Relaxed structures: Fm-3m Pt(111) on Pnma P2O5(100)

10 cells of Pt(111) on 2 of P2O5(100), with [1-21] along [010]; the film is strained by +2.0% and +1.4% in the plane and −2.1% along its normal. The learned potential PET-MAD placed the film on the substrate, for up to three pairs of terminations. DFT then relaxed up to 6 Å on each side of the interface, with the rest of the substrate held and the rest of the film rigid, and the same atoms of each slab alone.

The interface (O80P32Pt60), relaxed in r2SCAN+rVV10:
172
Lattice="4.8876 0 0 0 14.1895 0 0 0 46.08" pbc="T T F"
O 3.651 6.561 6.941
O 3.651 13.655 6.941
P 3.666 5.934 8.234
P 3.666 13.029 8.234
O 0.006 4.971 8.516
O 2.451 4.96 8.533
O 0.006 12.065 8.516
O 2.451 12.054 8.533
O 3.665 2.228 8.641
O 3.665 9.322 8.641
P 1.223 4.912 9.524
O 3.667 6.874 9.518
P 1.223 12.006 9.524
O 3.667 13.969 9.518
P 3.665 1.339 9.777
P 3.665 8.433 9.777
O 1.217 3.374 9.875
O 1.217 10.468 9.875
O 1.219 5.878 10.598
O 1.219 12.973 10.598
O 0.008 1.429 10.767
O 2.433 1.428 10.766
O 0.008 8.523 10.767
O 2.433 8.523 10.766
P 1.22 2.371 11.085
P 1.22 9.466 11.085
O 3.665 4.155 11.435
O 3.665 11.25 11.435
O 1.221 2.894 12.442
O 1.221 9.989 12.442
P 3.666 4.648 12.804
P 3.666 11.743 12.804
O 3.666 1.127 13.235
O 2.451 5.58 13.152
O 4.88 5.58 13.152
O 3.666 8.222 13.235
O 2.451 12.675 13.152
O 4.88 12.675 13.152
O 3.666 3.616 13.983
O 3.666 10.711 13.983
P 1.222 5.626 14.132
P 1.222 12.721 14.132
P 3.666 2.079 14.316
P 3.666 9.174 14.316
O 1.222 0.068 14.465
O 1.222 7.163 14.465
O 1.222 4.675 15.213
O 1.222 11.77 15.213
O 0.007 2.032 15.296
O 2.437 2.032 15.296
O 0.007 9.127 15.296
O 2.437 9.127 15.296
P 1.222 1.107 15.637
P 1.222 8.202 15.637
O 3.666 6.475 15.965
O 3.666 13.57 15.965
O 1.222 0.62 17.006
O 1.222 7.714 17.006
P 3.666 5.988 17.334
P 3.666 13.082 17.334
O 2.451 5.062 17.675
O 4.88 5.062 17.675
O 2.451 12.157 17.675
O 4.88 12.157 17.675
O 3.666 2.42 17.758
O 3.666 9.515 17.758
O 3.666 7.026 18.506
O 3.666 14.121 18.506
P 1.222 5.016 18.655
P 1.222 12.111 18.655
P 3.666 1.468 18.839
P 3.666 8.563 18.839
O 1.222 3.479 18.988
O 1.222 10.574 18.988
O 1.222 5.967 19.736
O 1.222 13.062 19.736
O 0.007 1.515 19.819
O 2.437 1.515 19.819
O 0.007 8.61 19.819
O 2.437 8.61 19.819
P 1.222 2.446 20.166
P 1.222 9.541 20.171
O 3.66 4.173 20.453
O 3.667 11.249 20.527
O 1.219 2.948 21.532
O 1.221 10.036 21.539
P 3.656 4.727 21.8
P 3.665 11.794 21.878
O 2.45 5.681 22.094
O 4.865 5.678 22.096
O 2.454 12.746 22.169
O 4.874 12.748 22.175
O 3.666 1.24 22.324
O 3.658 8.329 22.358
O 3.647 3.75 23.029
P 1.214 5.777 23.075
O 3.661 10.816 23.112
P 1.223 12.867 23.154
O 1.227 0.256 23.335
O 1.213 7.349 23.29
P 3.671 2.218 23.389
P 3.657 9.275 23.451
O 1.216 4.891 24.213
O 1.225 12.012 24.315
O 2.464 2.144 24.404
O 0.024 2.185 24.36
O 2.431 9.193 24.447
O 4.881 9.194 24.446
P 1.223 1.194 24.619
P 1.212 8.204 24.634
O 1.208 7.383 25.817
O 1.186 0.481 25.873
Pt 1.053 1.29 28.198
Pt 3.506 2.702 28.163
Pt 1.07 4.114 28.156
Pt 3.509 5.515 28.169
Pt 1.06 6.946 28.185
Pt 3.522 8.395 28.193
Pt 1.077 9.8 28.178
Pt 3.518 11.198 28.158
Pt 1.075 12.582 28.198
Pt 3.521 14.013 28.213
Pt 2.73 1.268 30.408
Pt 0.282 2.677 30.397
Pt 2.712 4.11 30.404
Pt 0.282 5.541 30.397
Pt 2.725 6.949 30.402
Pt 0.276 8.371 30.423
Pt 2.7 9.787 30.419
Pt 0.246 11.197 30.427
Pt 2.709 12.61 30.424
Pt 0.286 14.027 30.429
Pt 4.361 1.275 32.6
Pt 1.924 2.689 32.596
Pt 4.376 4.105 32.574
Pt 1.92 5.524 32.597
Pt 4.354 6.936 32.6
Pt 1.913 8.355 32.605
Pt 4.352 9.777 32.606
Pt 1.908 11.201 32.605
Pt 4.353 12.625 32.611
Pt 1.916 14.046 32.608
Pt 1.106 1.268 34.784
Pt 3.55 2.687 34.784
Pt 1.106 4.106 34.784
Pt 3.55 5.525 34.784
Pt 1.106 6.944 34.784
Pt 3.55 8.363 34.784
Pt 1.106 9.782 34.784
Pt 3.55 11.201 34.784
Pt 1.106 12.62 34.784
Pt 3.55 14.039 34.784
Pt 2.739 1.27 36.984
Pt 0.295 2.689 36.984
Pt 2.739 4.108 36.984
Pt 0.295 5.527 36.984
Pt 2.739 6.946 36.984
Pt 0.295 8.365 36.984
Pt 2.739 9.784 36.984
Pt 0.295 11.202 36.984
Pt 2.739 12.621 36.984
Pt 0.295 14.04 36.984
Pt 4.37 1.273 39.224
Pt 1.926 2.692 39.224
Pt 4.37 4.111 39.224
Pt 1.926 5.53 39.224
Pt 4.37 6.949 39.224
Pt 1.926 8.368 39.224
Pt 4.37 9.787 39.224
Pt 1.926 11.206 39.224
Pt 4.37 12.625 39.224
Pt 1.926 14.043 39.224

The strained slab of Fm-3m Pt(111) alone (Pt60), relaxed in r2SCAN+rVV10:
60
Lattice="4.8876 0 0 0 14.1895 0 0 0 25.6" pbc="T T F"
Pt 1.08 1.274 7.294
Pt 3.524 2.693 7.294
Pt 1.08 4.112 7.294
Pt 3.524 5.531 7.294
Pt 1.08 6.95 7.294
Pt 3.523 8.368 7.293
Pt 1.08 9.788 7.293
Pt 3.524 11.206 7.293
Pt 1.08 12.625 7.294
Pt 3.524 14.044 7.294
Pt 2.714 1.27 9.525
Pt 0.27 2.689 9.526
Pt 2.714 4.108 9.526
Pt 0.27 5.527 9.526
Pt 2.713 6.946 9.526
Pt 0.269 8.365 9.526
Pt 2.712 9.784 9.525
Pt 0.269 11.203 9.526
Pt 2.714 12.622 9.525
Pt 0.27 14.041 9.525
Pt 4.352 1.268 11.716
Pt 1.909 2.686 11.716
Pt 4.352 4.105 11.716
Pt 1.908 5.524 11.716
Pt 4.352 6.943 11.716
Pt 1.908 8.363 11.716
Pt 4.352 9.782 11.716
Pt 1.908 11.201 11.716
Pt 4.352 12.619 11.716
Pt 1.909 14.038 11.716
Pt 1.097 1.267 13.901
Pt 3.541 2.686 13.901
Pt 1.097 4.105 13.901
Pt 3.541 5.524 13.901
Pt 1.097 6.943 13.901
Pt 3.541 8.362 13.901
Pt 1.097 9.781 13.901
Pt 3.541 11.2 13.901
Pt 1.097 12.619 13.901
Pt 3.541 14.038 13.901
Pt 2.73 1.269 16.101
Pt 0.286 2.688 16.101
Pt 2.73 4.106 16.101
Pt 0.286 5.525 16.101
Pt 2.73 6.944 16.101
Pt 0.286 8.363 16.101
Pt 2.73 9.782 16.101
Pt 0.286 11.201 16.101
Pt 2.73 12.62 16.101
Pt 0.286 14.039 16.101
Pt 4.361 1.272 18.341
Pt 1.918 2.691 18.341
Pt 4.361 4.11 18.341
Pt 1.918 5.529 18.341
Pt 4.361 6.948 18.341
Pt 1.918 8.366 18.341
Pt 4.361 9.785 18.341
Pt 1.918 11.204 18.341
Pt 4.361 12.623 18.341
Pt 1.918 14.042 18.341
